Relaxed crystal structures

SbPO4 (P21/m), relaxed in r2SCAN+D4:
{"group": "P2_1/m", "cell": {"a": 4.746, "b": 6.765, "c": 5.093, "beta": 94.93}, "sites": [["Sb", "2e", 0.2044, 0.25, 0.1764], ["P", "2e", 0.7233, 0.25, 0.6085], ["O", "2e", 0.3969, 0.25, 0.5515], ["O", "2e", 0.8298, 0.25, 0.3276], ["O", "4f", 0.1769, 0.5698, 0.2308]]}

SbB3O6 (C2), relaxed in r2SCAN+D4:
{"group": "C2", "cell": {"a": 7.162, "b": 4.9, "c": 6.387, "beta": 105.56}, "sites": [["Sb", "2b", 0, 0.284, 0.5], ["B", "2a", 0, 0.0036, 0], ["B", "4c", 0.2548, 0.352, 0.1981], ["O", "4c", 0.0926, 0.1874, 0.1879], ["O", "4c", 0.3537, 0.3328, 0.0479], ["O", "4c", 0.3018, 0.5052, 0.3831]]}

Sb2O3 (Pccn), relaxed in r2SCAN+D4:
{"group": "Pccn", "cell": {"a": 4.916, "b": 12.417, "c": 5.409}, "sites": [["Sb", "8e", 0.0401, 0.1274, 0.178], ["O", "4c", 0.25, 0.25, 0.0198], ["O", "8e", 0.1503, 0.0584, 0.8545]]}

SbBO3 (R3c), relaxed in r2SCAN+D4:
{"group": "R3c", "cell": {"a": 5.136, "c": 16.944}, "sites": [["Sb", "6a", 0, 0, 0.9794], ["B", "6a", 0, 0, 0.2474], ["O", "18b", 0.3077, 0.1396, 0.242]]}

Sb2O3 (Iba2), relaxed in r2SCAN+D4:
{"group": "Iba2", "cell": {"a": 5.085, "b": 12.413, "c": 5.263}, "sites": [["Sb", "8c", 0.2026, 0.1225, 0.178], ["O", "4a", 0, 0, 0.0123], ["O", "8c", 0.107, 0.1912, 0.8434]]}

Sb2O3 (R3m), relaxed in r2SCAN+D4:
{"group": "R3m", "cell": {"a": 5.831, "c": 11.124}, "sites": [["Sb", "3a", 0, 0, 0], ["Sb", "3a", 0, 0, 0.3351], ["O", "9b", 0.1658, 0.8342, 0.0946]]}

Sb2SiO5 (Cmc21), relaxed in r2SCAN+D4:
{"group": "Cmc2_1", "cell": {"a": 16.154, "b": 5.019, "c": 5.312}, "sites": [["Sb", "8b", 0.1606, 0.2993, 0.5], ["Si", "4a", 0, 0.1917, 0.0703], ["O", "4a", 0, 0.9702, 0.3013], ["O", "8b", 0.0833, 0.3683, 0.101], ["O", "8b", 0.2766, 0.0679, 0.3055]]}

SbPO4 (I41), relaxed in r2SCAN+D4:
{"group": "I4_1", "cell": {"a": 4.854, "c": 12.272}, "sites": [["Sb", "4a", 0, 0, 0], ["P", "4a", 0, 0, 0.5525], ["O", "8b", 0.1178, 0.2607, 0.8745], ["O", "8b", 0.6151, 0.2643, 0.9846]]}

SbBO3 (Cc), relaxed in r2SCAN+D4:
{"group": "Cc", "cell": {"a": 8.337, "b": 4.878, "c": 7.337, "beta": 116.01}, "sites": [["Sb", "4a", 0.214, 0.2911, 0.7856], ["B", "4a", -0.0351, 0.2601, 0.0016], ["O", "4a", -0.0074, 0.4993, 0.1096], ["O", "4a", 0.081, 0.1532, -0.0649], ["O", "4a", 0.8096, 0.1194, -0.0355]]}

SbBO3 (Pna21), relaxed in r2SCAN+D4:
{"group": "Pna2_1", "cell": {"a": 8.478, "b": 4.945, "c": 6.502}, "sites": [["Sb", "4a", 0.1044, 0.8097, 0.928], ["B", "4a", 0.3423, 0.2699, 0.9581], ["O", "4a", 0.4014, 0.4974, 0.8624], ["O", "4a", 0.3988, 0.177, 0.1412], ["O", "4a", 0.2267, 0.135, 0.8514]]}

SbBO3 (Cc), relaxed in r2SCAN+D4:
{"group": "Cc", "cell": {"a": 4.484, "b": 11.449, "c": 6.253, "beta": 103.43}, "sites": [["Sb", "4a", 0.649, 0.1123, 0.314], ["B", "4a", 0.0463, 0.0879, 0.0096], ["O", "4a", 0.3505, 0.0571, 0.0474], ["O", "4a", 0.9488, 0.1664, 0.1455], ["O", "4a", 0.8486, 0.0411, 0.8288]]}

SbBO3 (Pc), relaxed in r2SCAN+D4:
{"group": "Pc", "cell": {"a": 4.452, "b": 5.371, "c": 5.882, "beta": 100.29}, "sites": [["Sb", "2a", 0.649, 0.2358, 0.314], ["B", "2a", 0.0675, 0.1882, -0.0085], ["O", "2a", 0.3707, 0.1223, 0.0257], ["O", "2a", 0.9663, 0.3614, 0.1339], ["O", "2a", 0.8726, 0.0824, 0.8092]]}

SbBO3 (Pna21), relaxed in LDA:
{"group": "Pna2_1", "cell": {"a": 8.3, "b": 4.862, "c": 6.27}, "sites": [["Sb", "4a", 0.8968, 0.7976, 0.925], ["B", "4a", 0.1594, 0.2333, 0.9446], ["O", "4a", 0.2775, 0.3685, 0.8343], ["O", "4a", 0.0938, 0.3382, 0.1258], ["O", "4a", 0.1066, -0.0073, 0.8521]]}

WSb2O6 (Fmm2), relaxed in r2SCAN+D4:
{"group": "Fmm2", "cell": {"a": 5.477, "b": 15.997, "c": 5.719}, "sites": [["W", "4a", 0, 0, 0], ["Sb", "8c", 0, 0.1749, 0.3927], ["O", "8b", 0.25, 0.25, 0.2508], ["O", "8c", 0, 0.1143, 0.0726], ["O", "8d", 0.2482, 0, 0.8001]]}

MoSb2O6 (Fmm2), relaxed in r2SCAN+D4:
{"group": "Fmm2", "cell": {"a": 5.532, "b": 15.699, "c": 5.867}, "sites": [["Mo", "4a", 0, 0, 0.995], ["Sb", "8c", 0, 0.1743, 0.391], ["O", "8b", 0.25, 0.25, 0.2561], ["O", "8c", 0, 0.1144, 0.0784], ["O", "8d", 0.2459, 0, 0.8086]]}

WSb2O6 (Fmm2), relaxed in optB86b-vdW:
{"group": "Fmm2", "cell": {"a": 5.482, "b": 16.148, "c": 5.664}, "sites": [["W", "4a", 0, 0, 0], ["Sb", "8c", 0, 0.1748, 0.4011], ["O", "8b", 0.25, 0.25, 0.2451], ["O", "8c", 0, 0.1146, 0.0681], ["O", "8d", 0.2499, 0, 0.7946]]}
